Relaxed structures from a DFT study of interstitial H near the interface of amorphous HfO2 on monolayer WSe2

They can include metastable forms and reference structures, such as a clean host or a free molecule. Learned potentials proposed many of the starting structures, and made any amorphous part.

A periodic cell (H9Hf50O104Se32W16, charge -1), relaxed in r2SCAN+rVV10:
211
Lattice="13.1978 0 0 0 11.4296 0 0 0 20.1295" pbc="T T T"
Se 8.647 0.635 1.542
Se 6.965 3.48 1.525
Se 10.307 3.479 1.547
Se 5.275 6.347 1.544
Se 8.634 6.37 1.524
Se 2.001 0.625 1.602
Se 11.937 0.637 1.58
Se 5.304 0.654 1.582
Se 0.371 3.482 1.571
Se 3.637 3.457 1.591
Se 11.942 6.343 1.562
Se 2.006 6.354 1.582
Se 0.372 9.209 1.577
Se 3.634 9.246 1.592
Se 6.994 9.235 1.55
Se 10.299 9.222 1.559
W 8.635 2.545 3.197
W 11.921 2.538 3.246
W 5.323 2.559 3.235
W 0.358 5.389 3.239
W 3.643 5.379 3.224
W 6.974 5.398 3.17
W 10.281 5.393 3.199
W 11.924 8.245 3.234
W 5.314 8.279 3.189
W 8.636 8.27 3.205
W 6.99 11.134 3.216
W 10.28 11.12 3.235
W 2.001 2.526 3.265
W 2.016 8.26 3.252
W 0.365 11.103 3.269
W 3.664 11.122 3.266
Se 8.615 6.346 4.841
Se 5.32 6.355 4.813
Se 2.014 0.624 4.944
Se 11.91 0.639 4.925
Se 5.35 0.66 4.906
Se 8.628 0.656 4.891
Se 0.353 3.501 4.922
Se 3.657 3.489 4.909
Se 7.003 3.517 4.853
Se 10.257 3.506 4.885
Se 1.999 6.343 4.89
Se 11.902 6.34 4.904
Se 0.363 9.191 4.926
Se 3.688 9.2 4.912
Se 6.974 9.214 4.866
Se 10.27 9.206 4.898
H 5.771 6.781 7.021
H 2.727 5.715 7.234
O 5.444 3.453 7.325
H 8.492 7.036 7.32
H 0.346 0.378 7.522
O 3.481 6.158 7.646
O 0.883 2.077 7.74
O 0.116 10.875 7.688
O 10.901 2.451 7.851
O 6.088 6.408 7.856
O 8.397 7.746 7.97
O 3.975 0.945 8.159
O 2.845 9.446 8.199
Hf 5.838 1.795 8.311
H 6.086 10.824 8.271
O 7.825 1.343 8.487
O 13.015 5.018 8.473
O 1.012 7.69 8.506
Hf 12.619 3.135 8.623
Hf 4.954 4.816 8.702
O 11.909 8.666 8.899
Hf 2.364 1.903 9.03
O 10.65 6.415 9.009
O 3.111 3.836 9.054
Hf 2.962 7.597 9.081
Hf 0.612 9.67 9.104
Hf 9.98 8.285 9.305
O 5.042 8.625 9.335
Hf 4.161 10.541 9.264
Hf 9.865 2.001 9.417
Hf 12.718 6.691 9.54
Hf 6.823 7.539 9.464
O 8.714 3.743 9.604
O 5.712 3.187 9.8
O 8.059 9.249 9.816
O 9.74 11.271 9.822
O 2.131 11.415 9.789
Hf 7.604 11.259 9.887
O 5.655 0.657 10.177
O 0.809 2.898 10.2
O 6.479 5.612 10.171
O 4.049 6.137 10.174
O 11.733 1.324 10.268
O 11.237 3.617 10.332
Hf 9.884 5.192 10.559
O 1.578 6.203 10.568
O 2.173 8.985 10.59
O 8.784 7.074 10.711
O 13.047 10.572 10.899
Hf 2.355 4.326 10.97
O 8.311 1.482 11.122
O 3.184 2.182 11.051
Hf 7.26 3.342 11.06
O 13.085 8.002 11.185
O 10.474 8.99 11.211
Hf 11.139 11.091 11.349
O 11.537 6.05 11.374
O 4.121 10.549 11.381
O 6.376 7.884 11.588
O 7.091 10.466 11.749
Hf 12.651 2.603 11.805
Hf 1.744 10.94 11.804
Hf 5.214 6.112 11.866
Hf 4.509 1.19 12.135
O 8.822 4.376 12.098
Hf 1.707 7.674 12.095
Hf 8.441 8.772 12.08
O 3.745 4.735 12.332
O 0.878 4.193 12.363
O 6.315 2.028 12.491
O 3.788 7.776 12.473
O 0.789 1.222 12.617
O 6.31 4.515 12.551
Hf 11.686 7.625 12.649
Hf 5.247 9.333 12.635
O 11.291 1.199 12.761
O 9.397 10.67 12.902
Hf 7.645 0.546 13.134
O 1.386 9.457 13.148
O 3.011 0.21 13.235
O 11.781 3.688 13.322
O 9.747 8.051 13.511
O 0.445 7.026 13.562
O 5.602 11.281 13.579
O 7.162 8.915 13.743
O 11.935 9.493 13.656
O 8.627 2.247 13.803
O 3.753 2.472 13.854
Hf 7.883 4.209 13.929
O 5.25 6.336 14.05
Hf 0.034 5.01 14.111
O 8.013 6.208 14.116
O 11.44 6.168 14.143
Hf 10.573 2.37 14.268
Hf 4.361 4.303 14.338
Hf 1.972 1.558 14.368
O 2.739 5.516 14.596
O 4.784 8.991 14.644
O 0.704 3.1 14.804
Hf 10.271 10.012 14.774
Hf 0.389 9.427 15.017
O 6.296 3.877 15.084
Hf 6.657 7.51 15.093
O 7.709 11.355 15.107
O 9.633 4.244 15.155
Hf 9.772 6.479 15.172
Hf 3.515 7.222 15.246
O 10.224 0.63 15.328
O 1.308 11.234 15.37
Hf 5.656 10.727 15.524
O 2.041 8.517 15.749
O 10.195 8.337 15.945
O 11.981 10.322 15.998
O 11.534 2.571 16.108
O 13.159 5.165 16.139
O 2.329 2.071 16.423
O 5.208 7.079 16.416
O 4.274 3.943 16.491
O 7.973 6.827 16.457
O 6.095 1.124 16.634
O 6.697 9.336 16.583
O 4.046 11.054 16.781
Hf 8.345 0.754 16.933
O 8.165 2.831 16.883
Hf 0.28 3.191 16.859
O 12.87 7.994 16.866
Hf 11.432 0.551 17.147
Hf 6.227 3.376 17.069
O 10.231 5.819 17.108
O 2.965 6.551 17.085
O 9.653 10.577 17.192
Hf 1.989 0.138 17.343
Hf 10.123 3.704 17.267
O 0.13 1.163 17.564
Hf 1.691 7.98 17.812
Hf 10.85 8.871 17.803
Hf 12.393 6.094 17.911
O 10.004 1.666 18.008
Hf 3.248 3.099 18.037
O 6.473 5.116 18.061
O 11.932 4.068 18.167
Hf 4.756 6.461 18.233
O 1.454 3.753 18.331
Hf 8.191 6.412 18.335
O 1.416 9.94 18.253
Hf 5.108 0.484 18.397
O 7.34 0.034 18.534
Hf 7.11 9.411 18.529
O 8.893 8.348 18.611
O 3.139 1.112 18.747
O 5.253 2.558 18.656
O 11.81 10.508 18.694
O 9.029 4.548 18.932
O 0.827 6.59 18.884
O 6.479 7.481 18.912
O 3.615 8.072 18.919
H 12.766 10.38 18.86
O 11.287 7.37 18.96
O 3.649 4.941 19.13
H 4.121 8.905 19.132
O 5.285 10.073 19.147
H 2.723 5.251 19.202
H 8.487 3.953 19.469

A periodic cell (H9Hf50O104Se32W16, charge -1), relaxed in r2SCAN+rVV10:
211
Lattice="13.1978 0 0 0 11.4296 0 0 0 20.1295" pbc="T T T"
Se 8.702 0.684 1.541
Se 7.013 3.53 1.532
Se 10.364 3.529 1.546
Se 8.686 6.419 1.521
Se 7.044 9.285 1.547
Se 2.057 0.673 1.624
Se 5.352 0.703 1.6
Se 11.998 0.688 1.589
Se 0.429 3.534 1.584
Se 3.69 3.508 1.606
Se 2.06 6.409 1.598
Se 5.324 6.4 1.556
Se 12 6.395 1.567
Se 0.43 9.261 1.593
Se 3.687 9.299 1.611
Se 10.357 9.271 1.56
W 5.377 2.612 3.249
W 8.692 2.596 3.195
W 3.697 5.432 3.239
W 10.334 5.444 3.198
W 7.029 5.451 3.173
W 5.373 8.334 3.203
W 8.69 8.321 3.2
W 11.978 8.296 3.242
W 7.05 11.182 3.218
W 10.336 11.169 3.236
W 2.054 2.576 3.281
W 11.976 2.589 3.253
W 0.412 5.441 3.251
W 2.071 8.312 3.271
W 0.418 11.153 3.286
W 3.717 11.171 3.29
Se 5.381 6.41 4.825
Se 8.671 6.401 4.84
Se 5.417 0.711 4.924
Se 8.688 0.708 4.889
Se 11.959 0.691 4.933
Se 3.709 3.542 4.921
Se 0.403 3.552 4.935
Se 7.065 3.571 4.854
Se 10.309 3.559 4.886
Se 2.053 6.395 4.908
Se 11.951 6.391 4.91
Se 0.413 9.24 4.942
Se 3.747 9.247 4.933
Se 7.041 9.265 4.866
Se 10.319 9.256 4.9
Se 2.064 0.675 4.964
H 5.814 6.591 7.027
H 2.77 5.647 7.246
O 5.475 3.425 7.273
H 8.615 6.766 7.471
H 0.303 0.336 7.574
O 3.51 6.083 7.689
O 0.034 10.847 7.747
O 0.913 2.066 7.76
O 10.945 2.501 7.837
H 6.465 8.956 7.792
O 6.096 6.305 7.911
O 8.515 7.531 8.048
Hf 5.925 1.687 8.098
O 3.956 0.951 8.194
O 2.706 9.4 8.175
O 7.942 1.323 8.427
O 13.123 4.995 8.491
O 1.003 7.643 8.543
Hf 12.665 3.129 8.643
Hf 5 4.681 8.753
O 11.919 8.578 8.924
Hf 2.379 1.904 9.062
O 3.149 3.803 9.124
O 10.713 6.29 9.061
Hf 2.947 7.507 9.111
Hf 0.6 9.623 9.128
O 5.938 11.194 9.085
Hf 6.684 7.806 9.212
Hf 3.959 10.5 9.281
Hf 9.902 2.02 9.38
Hf 10.022 8.153 9.366
O 4.77 8.57 9.471
O 8.76 3.74 9.633
Hf 12.75 6.63 9.582
O 5.746 2.8 9.719
O 9.87 11.255 9.73
O 2.061 0.001 9.806
O 8.173 9.187 9.823
Hf 7.797 11.229 9.865
O 0.839 2.911 10.241
O 6.438 5.268 10.222
O 4.082 6.056 10.185
O 11.774 1.345 10.266
O 11.3 3.625 10.356
O 1.641 6.236 10.607
O 2.198 9.064 10.624
Hf 9.934 5.158 10.654
O 8.975 7.013 10.906
O 13.045 10.574 10.949
Hf 7.223 3.377 11.014
Hf 2.367 4.347 11.006
O 8.332 1.433 11.083
O 3.175 2.129 11.112
O 13.117 8.021 11.194
O 10.521 9.013 11.242
Hf 11.152 11.109 11.34
O 11.637 6.025 11.429
O 4.204 10.771 11.368
O 6.394 7.867 11.468
O 7.058 10.481 11.666
Hf 12.641 2.635 11.817
Hf 5.275 6.08 11.825
Hf 1.701 10.984 11.843
O 8.832 4.286 12.141
Hf 1.717 7.742 12.134
Hf 8.45 8.723 12.056
O 6.269 1.94 12.333
Hf 4.375 1.285 12.412
O 0.882 4.222 12.392
O 3.777 4.702 12.358
O 3.814 7.811 12.426
O 6.307 4.452 12.601
Hf 11.686 7.657 12.645
Hf 5.263 9.355 12.552
O 0.757 1.239 12.668
O 11.256 1.232 12.75
O 9.367 10.676 12.88
Hf 7.626 0.523 13.096
O 1.369 9.488 13.186
O 11.763 3.706 13.342
O 2.942 0.177 13.378
O 0.441 7.07 13.595
O 9.739 8.1 13.551
O 5.599 11.284 13.589
O 7.123 8.902 13.662
O 11.928 9.511 13.697
O 8.561 2.225 13.834
Hf 7.868 4.208 13.948
O 3.688 2.493 13.973
O 5.248 6.345 14.027
Hf 0.005 5.042 14.117
O 8.005 6.22 14.092
O 11.422 6.202 14.15
Hf 10.532 2.38 14.264
Hf 4.338 4.37 14.373
Hf 1.875 1.547 14.463
O 2.729 5.585 14.59
O 4.79 9.002 14.604
O 0.671 3.131 14.838
Hf 10.238 10.01 14.768
O 6.262 3.898 15.106
Hf 6.639 7.527 15.061
Hf 0.339 9.403 15.084
O 7.688 11.333 15.096
O 9.623 4.256 15.162
Hf 9.751 6.502 15.174
Hf 3.508 7.287 15.248
O 10.21 0.635 15.324
Hf 5.62 10.729 15.527
O 1.205 11.251 15.451
O 2.072 8.597 15.782
O 10.162 8.351 15.969
O 11.506 2.585 16.111
O 13.137 5.191 16.145
O 11.916 10.3 16.062
O 7.942 6.84 16.44
O 5.2 7.09 16.396
O 2.28 2.086 16.475
O 4.237 3.975 16.519
O 6.062 1.145 16.614
O 6.672 9.344 16.571
O 12.915 8.008 16.817
O 4.008 11.072 16.793
Hf 8.305 0.778 16.905
O 8.134 2.859 16.877
Hf 0.242 3.224 16.896
Hf 6.199 3.394 17.081
O 10.195 5.846 17.117
O 2.958 6.586 17.081
Hf 11.396 0.579 17.157
O 9.588 10.608 17.218
Hf 10.098 3.724 17.268
Hf 1.943 0.154 17.406
O 0.085 1.195 17.615
Hf 1.695 8.008 17.831
Hf 10.793 8.927 17.815
Hf 12.38 6.137 17.896
O 9.966 1.693 18.004
Hf 3.22 3.124 18.068
O 6.453 5.137 18.065
O 11.907 4.109 18.169
Hf 4.744 6.482 18.223
Hf 8.17 6.428 18.319
O 1.39 9.955 18.314
Hf 5.086 0.501 18.393
O 1.428 3.787 18.359
O 7.299 0.068 18.516
Hf 7.099 9.44 18.517
O 8.874 8.364 18.616
O 5.229 2.572 18.665
O 11.746 10.557 18.732
O 3.118 1.132 18.778
O 9.004 4.566 18.935
O 0.811 6.616 18.881
O 11.296 7.428 18.942
O 6.463 7.509 18.893
O 3.616 8.091 18.933
H 12.693 10.428 18.929
O 3.635 4.975 19.142
H 4.128 8.923 19.144
O 5.274 10.091 19.146
H 2.711 5.289 19.224
H 8.463 3.976 19.476

A periodic cell (H9Hf50O104Se32W16, charge -1), relaxed in r2SCAN+rVV10:
211
Lattice="13.1978 0 0 0 11.4296 0 0 0 20.1295" pbc="T T T"
Se 5.213 0.6 1.538
Se 8.55 0.582 1.519
Se 6.876 3.422 1.5
Se 10.208 3.42 1.538
Se 5.184 6.293 1.518
Se 8.548 6.317 1.503
Se 6.908 9.181 1.533
Se 10.207 9.157 1.535
Se 1.883 0.574 1.554
Se 11.84 0.588 1.553
Se 0.268 3.43 1.556
Se 3.541 3.402 1.565
Se 1.91 6.285 1.57
Se 11.849 6.277 1.551
Se 0.272 9.142 1.553
Se 3.534 9.166 1.551
W 6.881 5.345 3.137
W 1.901 2.466 3.234
W 5.228 2.496 3.208
W 8.534 2.483 3.186
W 11.825 2.478 3.231
W 0.266 5.328 3.232
W 3.556 5.322 3.205
W 10.184 5.335 3.188
W 1.92 8.197 3.226
W 5.218 8.22 3.162
W 8.546 8.213 3.186
W 11.828 8.185 3.215
W 0.265 11.044 3.235
W 3.55 11.054 3.193
W 6.89 11.083 3.195
W 10.189 11.058 3.197
Se 5.208 0.577 4.846
Se 6.899 3.465 4.827
Se 5.236 6.3 4.796
Se 8.514 6.29 4.823
Se 6.875 9.16 4.842
Se 1.923 0.558 4.899
Se 8.541 0.587 4.863
Se 11.813 0.573 4.9
Se 0.26 3.433 4.906
Se 3.562 3.424 4.88
Se 10.158 3.443 4.873
Se 1.917 6.286 4.882
Se 11.807 6.283 4.89
Se 0.269 9.135 4.899
Se 3.59 9.152 4.871
Se 10.176 9.155 4.876
H 6.866 1.482 6.37
H 5.824 6.71 7.034
H 2.823 5.746 7.198
O 5.372 3.455 7.274
H 8.545 7.049 7.327
H 0.425 0.388 7.528
O 3.544 6.137 7.71
O 0.186 10.89 7.702
O 1.011 2.12 7.772
O 11.058 2.521 7.849
O 6.159 6.356 7.87
Hf 6.049 1.722 8.034
O 8.464 7.736 8.004
O 2.878 9.415 8.201
O 4.077 0.97 8.268
O 13.168 5.085 8.487
O 8.072 1.402 8.601
Hf 12.766 3.208 8.633
O 1.094 7.712 8.56
Hf 5.048 4.725 8.72
O 11.992 8.675 8.927
O 6.101 11.164 8.953
Hf 2.471 1.919 9.076
O 10.746 6.418 9.058
Hf 3.042 7.553 9.135
Hf 0.709 9.693 9.113
O 3.212 3.828 9.152
Hf 10.067 8.283 9.331
O 5.048 8.544 9.349
Hf 4.135 10.52 9.28
Hf 10.002 2.032 9.376
Hf 6.876 7.515 9.469
O 8.864 3.769 9.636
Hf 12.797 6.725 9.578
O 5.93 3.028 9.693
O 9.941 11.213 9.753
O 2.148 11.425 9.796
O 8.171 9.213 9.87
Hf 7.875 11.251 9.915
O 0.905 2.948 10.248
O 6.543 5.587 10.177
O 4.088 6.042 10.245
O 11.814 1.352 10.315
O 11.39 3.674 10.346
Hf 9.989 5.207 10.631
O 1.66 6.271 10.624
O 2.296 9.067 10.638
O 8.862 7.047 10.756
O 13.114 10.599 10.936
Hf 7.382 3.3 11.023
Hf 2.424 4.401 11.001
O 3.239 2.114 11.118
O 8.466 1.444 11.182
O 13.161 8.055 11.217
O 10.545 8.991 11.243
O 11.645 6.084 11.427
O 4.324 10.786 11.357
Hf 11.222 11.117 11.378
O 6.431 7.875 11.59
O 7.102 10.507 11.709
Hf 12.694 2.674 11.823
Hf 1.759 11.019 11.83
Hf 5.29 6.078 11.886
Hf 1.757 7.768 12.148
Hf 8.487 8.752 12.081
O 8.946 4.345 12.153
O 6.326 1.91 12.292
Hf 4.426 1.305 12.437
O 0.934 4.263 12.399
O 3.83 4.67 12.397
O 6.418 4.46 12.486
O 3.856 7.823 12.469
Hf 5.315 9.385 12.604
O 0.813 1.263 12.666
Hf 11.736 7.677 12.675
O 11.31 1.254 12.774
O 9.409 10.674 12.899
Hf 7.682 0.533 13.139
O 1.402 9.527 13.175
O 2.995 0.173 13.374
O 11.835 3.728 13.367
O 9.779 8.062 13.525
O 0.476 7.14 13.638
O 5.644 11.31 13.635
O 7.183 8.944 13.722
O 11.939 9.56 13.675
O 8.582 2.262 13.84
Hf 7.884 4.24 13.931
O 3.724 2.486 14.005
Hf 0.089 5.069 14.143
O 8.019 6.241 14.095
O 5.267 6.308 14.058
O 11.485 6.212 14.175
Hf 10.569 2.417 14.261
Hf 4.292 4.375 14.438
Hf 1.91 1.536 14.474
O 2.687 5.619 14.575
O 4.828 9.01 14.63
Hf 10.255 10.048 14.796
O 0.739 3.145 14.851
O 6.256 3.883 15.063
Hf 6.67 7.537 15.089
Hf 0.365 9.407 15.062
O 7.746 11.339 15.131
O 9.643 4.278 15.155
Hf 9.788 6.504 15.165
Hf 3.523 7.308 15.249
O 10.253 0.666 15.313
O 1.243 11.251 15.453
Hf 5.666 10.734 15.566
O 2.099 8.619 15.783
O 10.182 8.362 15.955
O 11.956 10.313 16.046
O 11.541 2.605 16.108
O 13.194 5.195 16.169
O 7.974 6.828 16.444
O 5.214 7.1 16.401
O 2.318 2.083 16.494
O 4.24 3.997 16.542
O 6.097 1.145 16.635
O 6.707 9.331 16.592
O 12.928 8.015 16.815
O 4.041 11.077 16.808
Hf 8.337 0.787 16.941
O 8.156 2.87 16.873
Hf 0.275 3.225 16.907
Hf 11.43 0.586 17.149
Hf 6.216 3.387 17.057
O 10.241 5.853 17.11
O 2.967 6.58 17.062
O 9.639 10.617 17.184
Hf 10.125 3.737 17.262
Hf 1.974 0.147 17.416
O 0.115 1.193 17.612
Hf 1.711 8.01 17.826
Hf 10.825 8.921 17.807
Hf 12.401 6.135 17.905
O 9.996 1.7 18.001
O 6.471 5.127 18.043
Hf 3.237 3.115 18.103
O 11.93 4.109 18.173
Hf 4.755 6.464 18.218
Hf 8.183 6.423 18.33
O 1.414 9.952 18.322
Hf 5.108 0.5 18.425
O 1.441 3.764 18.392
O 7.327 0.048 18.531
Hf 7.105 9.421 18.549
O 8.891 8.362 18.603
O 5.254 2.579 18.654
O 11.764 10.556 18.718
O 3.142 1.122 18.798
O 9.029 4.569 18.922
O 0.835 6.618 18.877
O 11.324 7.437 18.946
O 6.474 7.487 18.896
O 3.638 8.086 18.893
H 12.704 10.431 18.945
O 3.637 4.974 19.141
H 4.146 8.916 19.121
O 5.276 10.075 19.137
H 2.716 5.289 19.239
H 8.507 3.973 19.476

A periodic cell (H9Hf50O104Se32W16, net moment 1 μB), relaxed in r2SCAN+rVV10:
211
Lattice="13.1978 0 0 0 11.4296 0 0 0 20.1295" pbc="T T T"
Se 8.718 0.644 1.521
Se 5.392 0.693 1.5
Se 12.066 0.669 1.522
Se 0.495 3.507 1.547
Se 7.044 3.491 1.514
Se 10.413 3.49 1.493
Se 5.363 6.38 1.538
Se 8.721 6.39 1.472
Se 12.071 6.353 1.524
Se 10.419 9.245 1.499
Se 7.085 9.279 1.549
Se 2.135 0.629 1.623
Se 3.749 3.476 1.604
Se 2.129 6.378 1.591
Se 0.505 9.227 1.552
Se 3.743 9.287 1.625
W 7.064 5.429 3.143
W 10.389 5.408 3.135
W 8.775 8.288 3.15
W 5.423 2.519 3.238
W 8.746 2.568 3.156
W 12.031 2.561 3.201
W 0.47 5.406 3.224
W 3.767 5.408 3.236
W 5.419 8.293 3.201
W 12.042 8.265 3.182
W 0.45 11.116 3.246
W 10.417 11.145 3.17
W 7.003 11.211 3.21
W 2.098 2.547 3.258
W 2.114 8.281 3.258
W 3.856 11.184 3.283
Se 8.745 0.672 4.836
Se 7.121 3.529 4.823
Se 10.365 3.533 4.83
Se 5.449 6.378 4.837
Se 8.735 6.353 4.77
Se 7.111 9.244 4.834
Se 10.407 9.253 4.818
Se 2.116 0.634 4.925
Se 12.006 0.675 4.889
Se 0.442 3.52 4.901
Se 3.753 3.499 4.896
Se 2.104 6.359 4.893
Se 11.993 6.364 4.859
Se 0.452 9.21 4.906
Se 3.797 9.229 4.921
Se 5.486 0.718 5.025
H 9.456 7.31 6.813
H 8.442 8.511 6.812
H 3.044 5.915 7.014
H 6.141 6.551 7.067
O 5.449 3.546 7.275
O 9.104 8.041 7.348
H 0.3 0.417 7.486
O 0.903 2.223 7.743
O 0.039 10.947 7.736
O 10.923 2.551 7.805
O 3.604 6.187 7.757
Hf 5.922 1.753 7.995
O 6.359 6.305 7.983
O 3.927 1.078 8.216
O 2.661 9.481 8.217
O 7.952 1.307 8.39
O 12.973 5.141 8.519
Hf 12.608 3.261 8.588
O 0.951 7.705 8.62
Hf 5.005 4.726 8.781
O 11.847 8.736 8.949
O 5.901 11.269 8.948
O 10.507 6.549 9.011
Hf 2.333 1.996 9.058
Hf 2.946 7.61 9.118
Hf 0.575 9.712 9.104
O 3.14 3.922 9.223
O 7.764 9.117 9.237
Hf 9.792 2.091 9.302
O 4.878 8.751 9.291
Hf 3.95 10.616 9.266
Hf 9.866 8.502 9.351
Hf 12.53 6.805 9.528
O 8.661 3.759 9.564
Hf 6.482 7.54 9.614
O 5.767 2.862 9.668
O 9.77 10.752 9.696
O 2.011 0.087 9.832
Hf 7.727 11.139 9.755
O 4.459 6.475 10.099
O 0.696 2.899 10.227
O 11.456 1.287 10.312
O 11.176 3.676 10.296
O 6.46 5.289 10.346
Hf 9.771 5.266 10.511
O 1.919 6.279 10.64
O 8.601 7.185 10.645
O 2.149 9.126 10.668
O 8.431 1.343 10.995
Hf 7.201 3.317 11.029
O 12.92 10.579 10.96
O 3.117 2.202 11.131
Hf 2.215 4.303 11.081
O 13.069 7.926 11.209
O 10.41 8.895 11.324
O 4.283 10.79 11.326
O 11.384 6.091 11.382
Hf 11.011 11.05 11.394
O 7.152 10.373 11.611
O 6.307 7.844 11.678
Hf 12.467 2.614 11.794
Hf 1.563 11.003 11.842
Hf 5.204 6.017 11.971
O 8.709 4.443 12.061
Hf 1.694 7.74 12.14
O 6.267 1.787 12.165
Hf 8.405 8.656 12.227
O 3.68 4.759 12.332
Hf 4.335 1.269 12.363
O 0.709 4.245 12.374
O 3.75 7.836 12.524
O 0.682 1.284 12.65
Hf 5.185 9.366 12.643
O 6.173 4.296 12.659
Hf 11.659 7.614 12.704
O 11.206 1.182 12.808
O 9.349 10.617 12.946
Hf 7.624 0.469 13.074
O 1.268 9.497 13.189
O 2.883 0.171 13.303
O 11.669 3.674 13.345
O 0.414 7.005 13.582
O 9.686 8.026 13.621
O 5.578 11.275 13.593
O 8.508 2.244 13.7
O 11.856 9.456 13.729
O 7.081 8.958 13.775
O 3.679 2.472 13.948
Hf 7.837 4.233 13.937
O 7.938 6.242 14.103
O 5.215 6.318 14.085
Hf 13.13 5.014 14.16
O 11.376 6.16 14.176
Hf 10.463 2.363 14.296
Hf 1.841 1.55 14.448
Hf 4.336 4.315 14.44
O 2.725 5.519 14.635
O 4.738 9.003 14.668
O 0.625 3.115 14.834
Hf 10.197 10.018 14.88
Hf 0.31 9.426 15.08
O 7.668 11.358 15.088
O 6.287 3.927 15.157
O 9.552 4.229 15.158
Hf 9.705 6.469 15.231
Hf 6.603 7.537 15.156
Hf 3.46 7.244 15.287
O 10.13 0.653 15.371
O 1.215 11.251 15.426
Hf 5.622 10.729 15.562
O 1.989 8.533 15.778
O 10.172 8.313 16.011
O 11.92 10.358 16.026
O 11.469 2.579 16.127
O 13.099 5.177 16.18
O 5.157 7.078 16.447
O 2.259 2.086 16.455
O 4.24 3.927 16.516
O 7.925 6.81 16.483
O 6.67 9.336 16.601
O 6.064 1.117 16.656
O 3.997 11.07 16.802
Hf 8.294 0.749 16.938
O 8.129 2.817 16.89
Hf 0.221 3.198 16.91
O 12.822 8.016 16.908
Hf 6.21 3.394 17.13
O 10.183 5.788 17.129
O 2.917 6.568 17.116
Hf 11.386 0.566 17.195
O 9.6 10.554 17.173
Hf 10.074 3.687 17.315
Hf 1.955 0.145 17.393
O 0.076 1.181 17.61
Hf 1.644 7.994 17.855
Hf 10.798 8.864 17.869
O 9.946 1.652 18.047
Hf 12.354 6.083 17.961
Hf 3.204 3.11 18.077
O 6.424 5.134 18.101
O 11.887 4.056 18.207
O 1.412 3.782 18.35
Hf 4.706 6.487 18.285
O 1.362 9.954 18.282
Hf 5.081 0.497 18.441
Hf 8.146 6.411 18.389
O 7.304 0.037 18.551
O 8.852 8.348 18.628
Hf 7.074 9.424 18.581
O 5.211 2.573 18.678
O 11.75 10.52 18.724
O 3.1 1.131 18.77
O 0.785 6.599 18.916
O 6.441 7.494 18.923
O 3.564 8.095 18.944
H 12.7 10.406 18.925
O 8.968 4.531 18.952
O 11.218 7.337 18.988
O 3.613 4.95 19.145
O 5.237 10.066 19.133
H 2.689 5.26 19.248
H 4.071 8.928 19.162
H 8.466 3.958 19.549
